Relaxed crystal structures

LiFeO3 (R3c), relaxed in r2SCAN+U:
{"group": "R3c", "cell": {"a": 4.858, "c": 12.883}, "sites": [["Fe", "6a", 0, 0, 0], ["Li", "6a", 0, 0, 0.2858], ["O", "18b", 0.0498, 0.3417, 0.067]]}

Li5Fe2O8 (P2), relaxed in r2SCAN+U:
{"group": "P2", "cell": {"a": 4.975, "b": 5.763, "c": 4.887, "beta": 110.69}, "sites": [["Fe", "1a", 0, 0.145, 0], ["Fe", "1b", 0, 0.8746, 0.5], ["Li", "1b", 0, 0.4076, 0.5], ["Li", "1c", 0.5, 0.4255, 0], ["Li", "1c", 0.5, 0.8822, 0], ["Li", "1d", 0.5, 0.6504, 0.5], ["Li", "1d", 0.5, 0.1421, 0.5], ["O", "2e", 0.2204, 0.9212, 0.2623], ["O", "2e", 0.2186, 0.1227, 0.7594], ["O", "2e", 0.2279, 0.3676, 0.2142], ["O", "2e", 0.2462, 0.6687, 0.7096]]}

Li5Fe2O8 (P2), relaxed in r2SCAN+U:
{"group": "P2", "cell": {"a": 4.948, "b": 5.935, "c": 4.814, "beta": 108.35}, "sites": [["Fe", "1a", 0, 0.142, 0], ["Fe", "1b", 0, 0.8776, 0.5], ["Li", "1b", 0, 0.3578, 0.5], ["Li", "1a", 0, 0.6033, 0], ["Li", "1c", 0.5, 0.8842, 0], ["Li", "1d", 0.5, 0.5693, 0.5], ["Li", "1d", 0.5, 0.1319, 0.5], ["O", "2e", 0.2185, 0.8993, 0.2503], ["O", "2e", 0.2192, 0.095, 0.75], ["O", "2e", 0.2241, 0.3423, 0.2251], ["O", "2e", 0.2093, 0.6474, 0.6952]]}

Li2FeO4 (Fddd), relaxed in r2SCAN+U:
{"group": "Fddd", "origin": 2, "cell": {"a": 5.88, "b": 10.98, "c": 9.357}, "sites": [["Fe", "8a", 0.125, 0.125, 0.125], ["Li", "16g", 0.125, 0.125, 0.4264], ["O", "32h", -0.0326, 0.0428, 0.233]]}

Li3FeO4 (C2/c), relaxed in r2SCAN+U:
{"group": "C2/c", "cell": {"a": 9.985, "b": 5.72, "c": 4.864, "beta": 110.08}, "sites": [["Fe", "4e", 0, 0.1415, 0.25], ["Li", "4e", 0, 0.6196, 0.25], ["Li", "8f", 0.2485, 0.3694, 0.2472], ["O", "8f", 0.1107, 0.8915, 0.5108], ["O", "8f", 0.1155, 0.3517, 0.4736]]}

Li4FeO5 (P-1), relaxed in r2SCAN+U:
{"group": "P-1", "cell": {"a": 5.067, "b": 7.493, "c": 4.92, "alpha": 102.07, "beta": 99.17, "gamma": 109.51}, "sites": [["Fe", "2i", 0.1845, 0.2077, 0.0927], ["Li", "1b", 0, 0, 0.5], ["Li", "1c", 0, 0.5, 0], ["Li", "2i", 0.8235, 0.3064, 0.4314], ["Li", "2i", 0.3955, 0.4045, 0.6807], ["Li", "2i", 0.6062, 0.097, 0.8106], ["O", "2i", 0.1642, 0.9544, 0.8576], ["O", "2i", 0.5511, 0.3233, 0.0655], ["O", "2i", 0.1826, 0.4269, 0.3193], ["O", "2i", 0.4035, 0.1645, 0.4014], ["O", "2i", 0.0171, 0.2485, 0.7753]]}

Li4FeO5 (P-1), relaxed in r2SCAN+U:
{"group": "P-1", "cell": {"a": 5.039, "b": 5.642, "c": 6.384, "alpha": 78.47, "beta": 105.97, "gamma": 106.38}, "sites": [["Fe", "2i", 0.1178, 0.8576, 0.2014], ["Li", "2i", 0.3207, 0.5731, 0.5912], ["Li", "2i", 0.4948, 0.2502, 0.0003], ["Li", "2i", 0.6843, 0.9411, 0.3953], ["Li", "2i", 0.9008, 0.6491, 0.7799], ["O", "2i", 0.8339, 0.0586, 0.0855], ["O", "2i", -0.0053, 0.7601, 0.4525], ["O", "2i", 0.3715, 0.6691, 0.2806], ["O", "2i", 0.3758, 0.131, 0.2921], ["O", "2i", 0.8226, 0.5758, 0.132]]}

Li7Fe2O9 (P1), relaxed in r2SCAN+U:
{"group": "P1", "cell": {"a": 5.028, "b": 4.883, "c": 6.35, "alpha": 83.72, "beta": 105.31, "gamma": 100.11}, "sites": [["Fe", "1a", 0.1644, 0.1811, 0.1578], ["Fe", "1a", 0.8269, 0.8327, 0.8095], ["Li", "1a", 0.6162, 0.2728, 0.9357], ["Li", "1a", 0.0651, 0.3868, 0.7115], ["Li", "1a", 0.5054, 0.4863, 0.4981], ["Li", "1a", 0.9271, 0.5932, 0.272], ["Li", "1a", 0.3889, 0.7291, 0.0391], ["Li", "1a", 0.2836, 0.9408, 0.6012], ["Li", "1a", 0.7483, 0.0459, 0.3883], ["O", "1a", 0.8176, 0.9416, 0.0912], ["O", "1a", 0.1913, 0.0469, 0.8889], ["O", "1a", 0.0193, 0.4861, 0.0041], ["O", "1a", 0.1147, 0.2763, 0.4086], ["O", "1a", 0.5202, 0.3504, 0.2126], ["O", "1a", 0.3327, 0.8806, 0.3032], ["O", "1a", 0.8935, 0.7184, 0.5744], ["O", "1a", 0.4963, 0.6214, 0.7808], ["O", "1a", 0.6863, 0.1259, 0.6728]]}

Li7Fe2O9 (P1), relaxed in r2SCAN+U:
{"group": "P1", "cell": {"a": 4.99, "b": 5.026, "c": 6.192, "alpha": 82.57, "beta": 104.91, "gamma": 101.07}, "sites": [["Fe", "1a", 0.9467, 0.1067, 0.7667], ["Fe", "1a", 0.0522, 0.8629, 0.2224], ["Li", "1a", 0.8341, 0.3237, 0.3276], ["Li", "1a", 0.7126, 0.5448, 0.8789], ["Li", "1a", 0.6288, 0.752, 0.4451], ["Li", "1a", 0.5058, -0.0173, -0.0095], ["Li", "1a", 0.4048, 0.2007, 0.5629], ["Li", "1a", 0.286, 0.45, 0.1025], ["Li", "1a", 0.1813, 0.6478, 0.6646], ["O", "1a", 0.011, -0.0089, 0.4918], ["O", "1a", 0.0994, 0.7926, 0.9468], ["O", "1a", 0.9097, 0.176, 0.0463], ["O", "1a", 0.8042, 0.395, 0.6272], ["O", "1a", 0.3078, 0.3027, 0.8289], ["O", "1a", 0.6023, 0.8922, 0.7133], ["O", "1a", 0.2192, 0.592, 0.3644], ["O", "1a", 0.708, 0.6646, 0.1719], ["O", "1a", 0.4121, 0.0879, 0.2639]]}

Li4FeO5 (P-1), relaxed in r2SCAN:
{"group": "P-1", "cell": {"a": 5.06, "b": 7.474, "c": 4.913, "alpha": 102.05, "beta": 99.22, "gamma": 109.59}, "sites": [["Fe", "2i", 0.1837, 0.209, 0.093], ["Li", "1b", 0, 0, 0.5], ["Li", "1c", 0, 0.5, 0], ["Li", "2i", 0.8227, 0.3045, 0.4302], ["Li", "2i", 0.3954, 0.404, 0.6815], ["Li", "2i", 0.6044, 0.096, 0.8116], ["O", "2i", 0.1632, 0.9544, 0.8579], ["O", "2i", 0.5502, 0.3233, 0.0648], ["O", "2i", 0.1827, 0.4265, 0.3194], ["O", "2i", 0.4022, 0.1643, 0.4004], ["O", "2i", 0.0171, 0.2484, 0.776]]}
